Relaxed structures: R-3m As(0001) on I-42d MgGeP2(101)

11 cells of As(0001) on 4 of MgGeP2(101), with [10-10] along [1-1-1]; the film is strained by +2.4% and +0.1% in the plane and −2.6% along its normal. The learned potential PET-MAD placed the film on the substrate, for up to three pairs of terminations. DFT then relaxed up to 6 Å on each side of the interface, with the rest of the substrate held and the rest of the film rigid, and the same atoms of each slab alone.

The interface (As88Ge32Mg32P64), relaxed in r2SCAN+rVV10:
216
Lattice="2.8729 6.0232 0 -20.1101 6.0232 0 0 0 48" pbc="T T F"
P -4.944 2.118 7.377
P -13.563 8.141 7.377
Mg -5.135 4.642 8.102
Mg -13.754 10.665 8.102
P -15.367 7.108 8.334
P -3.876 7.108 8.334
P -1.391 0.6 8.41
P -10.009 6.623 8.41
Mg -10.896 4.222 8.543
Mg 0.595 4.222 8.543
Ge -8.546 2.757 8.695
Ge -17.165 8.78 8.695
Ge -3.131 2.073 9.023
Ge -11.749 8.097 9.023
P -13.307 4.095 9.461
P -1.815 4.095 9.461
P -7.198 4.527 9.566
P -15.816 10.55 9.566
Ge 0.092 0.318 10.213
Ge -8.526 6.341 10.213
Ge -14.359 6.066 10.288
Ge -2.867 6.066 10.288
P -18.541 8.139 10.636
P -7.049 8.139 10.636
P -4.357 1.741 10.919
P -12.975 7.764 10.919
Mg -5.792 3.757 11.529
Mg -14.41 9.78 11.529
Mg -11.544 3.875 11.551
Mg -0.052 3.875 11.551
P -9.812 5.721 12.113
P 1.68 5.721 12.113
P -15.674 5.6 12.154
P -4.183 5.6 12.154
Mg -2.873 1.498 12.808
Mg -17.237 7.521 12.808
Mg -11.492 7.522 12.808
Mg -5.746 7.521 12.808
P -7.182 3.429 13.592
P -1.436 3.429 13.592
P -15.801 9.453 13.592
P -10.055 9.453 13.592
Ge -14.364 5.195 14.071
Ge -8.619 5.195 14.071
Ge -2.873 5.195 14.071
Ge -17.237 11.218 14.071
P -18.847 7.043 14.702
P -13.101 7.043 14.702
P -7.356 7.043 14.702
P -1.61 7.043 14.702
Ge -5.746 2.869 15.333
Ge 0 2.869 15.333
Ge -14.364 8.892 15.333
Ge -8.619 8.892 15.333
P -10.055 4.634 15.812
P -4.309 4.634 15.812
P 1.436 4.634 15.812
P -12.928 10.658 15.812
Mg -17.237 6.565 16.596
Mg -11.492 6.565 16.596
Mg -5.746 6.565 16.596
Mg 0 6.565 16.596
P -7.009 2.391 17.227
P -1.263 2.39 17.227
P -15.627 8.414 17.227
P -9.882 8.414 17.227
Mg -8.619 4.239 17.858
Mg -2.873 4.239 17.858
Mg -17.237 10.262 17.858
Mg -11.492 10.262 17.858
P -18.674 6.17 18.642
P -12.928 6.17 18.642
P -7.182 6.17 18.642
P -1.436 6.17 18.642
Ge -5.746 1.912 19.121
Ge 0 1.912 19.121
Ge -14.364 7.936 19.121
Ge -8.619 7.936 19.121
P -10.228 3.761 19.752
P -4.483 3.761 19.752
P 1.263 3.761 19.752
P -13.101 9.784 19.752
Ge -17.237 5.609 20.383
Ge -11.492 5.609 20.383
Ge -5.746 5.609 20.383
Ge 0 5.609 20.383
P -1.436 1.352 20.862
P -15.801 7.375 20.862
P -10.055 7.375 20.862
P -4.309 7.375 20.862
Mg -11.378 9.371 21.504
Mg -2.822 3.355 21.623
Mg -17.206 9.313 21.567
Mg -8.62 3.3 21.689
P -15.703 11.194 22.22
P -12.725 5.145 22.307
P -1.188 5.187 22.343
P -6.997 5.155 22.364
Mg 0.028 1.069 22.898
Mg -14.453 6.852 22.916
Mg -8.702 6.997 23.023
Mg -2.886 7.014 22.953
P -12.951 8.829 23.337
P -18.505 8.934 23.633
P -4.255 2.932 23.658
P -7.189 8.942 23.738
Ge -14.37 10.509 23.962
Ge 0.17 4.635 24.178
Ge -11.571 4.593 24.26
Ge -5.675 4.697 24.283
P -16.083 6.301 24.792
P -1.41 0.452 24.911
P -4.514 6.619 24.901
P -10.442 6.535 25.026
Ge -2.651 2.441 25.303
Ge -11.763 8.483 25.255
Ge -17.509 8.037 25.564
Ge -6.038 8.323 25.73
P -15.574 9.631 25.854
P -13.014 3.951 26.026
P -1.129 4.029 25.983
P -7.242 4.129 26.043
Mg -2.605 6.002 26.411
Mg -19.438 6.114 26.43
Mg -14.519 5.861 26.7
Mg -8.479 6.33 26.689
P -13.88 8.423 26.676
P -4.141 2.111 27.061
As -6.225 3.126 28.137
As -13.262 9.846 28.483
As -6.596 6.814 28.819
As -9.77 8.317 28.835
As -2.956 1.375 28.897
As 0.41 3.363 28.9
As -9.666 4.64 28.881
As -3.03 5.258 28.977
As -13.034 6.168 29.036
As -16.362 7.732 28.963
As -16.645 11.63 29.07
As -5.348 4.88 29.838
As -8.381 2.789 29.89
As -11.996 8.252 29.987
As -15.29 9.758 30.006
As -1.863 3.347 30.107
As -11.793 4.33 30.158
As -2.213 7.249 30.224
As 1.331 5.202 30.286
As -8.665 6.535 30.287
As -18.535 7.589 30.289
As -15.123 6.075 30.355
As -0.939 5.304 32.338
As -14.269 7.905 32.338
As -17.658 9.697 32.337
As -0.619 1.434 32.417
As -4.028 3.047 32.39
As -7.439 4.704 32.391
As -17.325 5.823 32.443
As -10.82 6.348 32.406
As -4.293 6.889 32.398
As -7.672 8.528 32.372
As -11.103 10.194 32.429
As -2.821 1.228 33.652
As -6.217 2.871 33.652
As 0.313 3.418 33.652
As -9.612 4.513 33.652
As -3.083 5.061 33.652
As -13.007 6.156 33.652
As -6.478 6.704 33.652
As -16.402 7.799 33.652
As -9.873 8.346 33.652
As -13.268 9.989 33.652
As -16.663 11.632 33.652
As -8.389 2.691 35.87
As -1.859 3.239 35.87
As -11.784 4.334 35.87
As -5.255 4.882 35.87
As 1.275 5.429 35.87
As -15.179 5.977 35.87
As -8.65 6.524 35.87
As -2.121 7.072 35.87
As -18.574 7.62 35.87
As -12.045 8.167 35.87
As -15.44 9.81 35.87
As -0.648 1.406 37.128
As -4.043 3.048 37.128
As -7.438 4.691 37.128
As -0.909 5.238 37.128
As -17.363 5.786 37.128
As -10.833 6.334 37.128
As -4.304 6.881 37.128
As -14.229 7.976 37.128
As -7.699 8.524 37.128
As -17.624 9.619 37.128
As -11.094 10.167 37.128
As -2.841 1.206 39.347
As -6.236 2.849 39.347
As 0.293 3.396 39.347
As -9.631 4.491 39.347
As -3.102 5.039 39.347
As -13.026 6.134 39.347
As -6.497 6.681 39.347
As -16.422 7.777 39.347
As -9.892 8.324 39.347
As -13.288 9.967 39.347
As -16.683 11.61 39.347
As -8.416 2.66 40.62
As -1.887 3.208 40.62
As -11.811 4.303 40.62
As -5.282 4.85 40.62
As 1.247 5.398 40.62
As -15.206 5.945 40.62
As -8.677 6.493 40.62
As -2.148 7.04 40.62
As -18.602 7.588 40.62
As -12.072 8.136 40.62
As -15.468 9.778 40.62

The strained slab of R-3m As(0001) alone (As88), relaxed in r2SCAN+rVV10:
88
Lattice="2.8729 6.0232 0 -20.1101 6.0232 0 0 0 25.6" pbc="T T F"
As -2.788 1.269 6.932
As -6.183 2.912 6.932
As 0.346 3.459 6.932
As -9.578 4.555 6.932
As -3.049 5.102 6.932
As -12.973 6.197 6.932
As -6.444 6.745 6.932
As -16.369 7.84 6.932
As -9.839 8.388 6.932
As -13.234 10.03 6.932
As -16.63 11.673 6.932
As -8.362 2.726 8.208
As -1.833 3.274 8.208
As -11.757 4.369 8.208
As -5.228 4.917 8.208
As 1.301 5.464 8.208
As -15.153 6.012 8.208
As -8.623 6.559 8.208
As -2.094 7.107 8.208
As -18.548 7.654 8.208
As -12.019 8.202 8.208
As -15.414 9.845 8.208
As -0.639 1.419 10.438
As -4.034 3.062 10.438
As -7.43 4.704 10.438
As -0.9 5.252 10.438
As -17.354 5.8 10.438
As -10.825 6.347 10.438
As -4.296 6.895 10.438
As -14.22 7.99 10.438
As -7.691 8.537 10.438
As -17.615 9.633 10.438
As -11.086 10.18 10.438
As -2.822 1.229 11.7
As -6.217 2.872 11.7
As 0.312 3.419 11.7
As -9.613 4.515 11.7
As -3.083 5.062 11.7
As -13.008 6.157 11.7
As -6.479 6.705 11.7
As -16.403 7.8 11.7
As -9.874 8.348 11.7
As -13.269 9.99 11.7
As -16.664 11.633 11.7
As -8.389 2.693 13.918
As -1.86 3.24 13.918
As -11.785 4.335 13.918
As -5.255 4.883 13.918
As 1.274 5.431 13.918
As -15.18 5.978 13.918
As -8.651 6.526 13.918
As -2.121 7.073 13.918
As -18.575 7.621 13.918
As -12.046 8.168 13.918
As -15.441 9.811 13.918
As -0.648 1.407 15.176
As -4.043 3.05 15.176
As -7.439 4.692 15.176
As -0.91 5.24 15.176
As -17.363 5.787 15.176
As -10.834 6.335 15.176
As -4.305 6.883 15.176
As -14.229 7.978 15.176
As -7.7 8.525 15.176
As -17.624 9.62 15.176
As -11.095 10.168 15.176
As -2.841 1.207 17.395
As -6.237 2.85 17.395
As 0.293 3.397 17.395
As -9.632 4.493 17.395
As -3.103 5.04 17.395
As -13.027 6.135 17.395
As -6.498 6.683 17.395
As -16.422 7.778 17.395
As -9.893 8.325 17.395
As -13.288 9.968 17.395
As -16.683 11.611 17.395
As -8.417 2.661 18.668
As -1.888 3.209 18.668
As -11.812 4.304 18.668
As -5.283 4.851 18.668
As 1.247 5.399 18.668
As -15.207 5.947 18.668
As -8.678 6.494 18.668
As -2.149 7.042 18.668
As -18.602 7.589 18.668
As -12.073 8.137 18.668
As -15.468 9.78 18.668
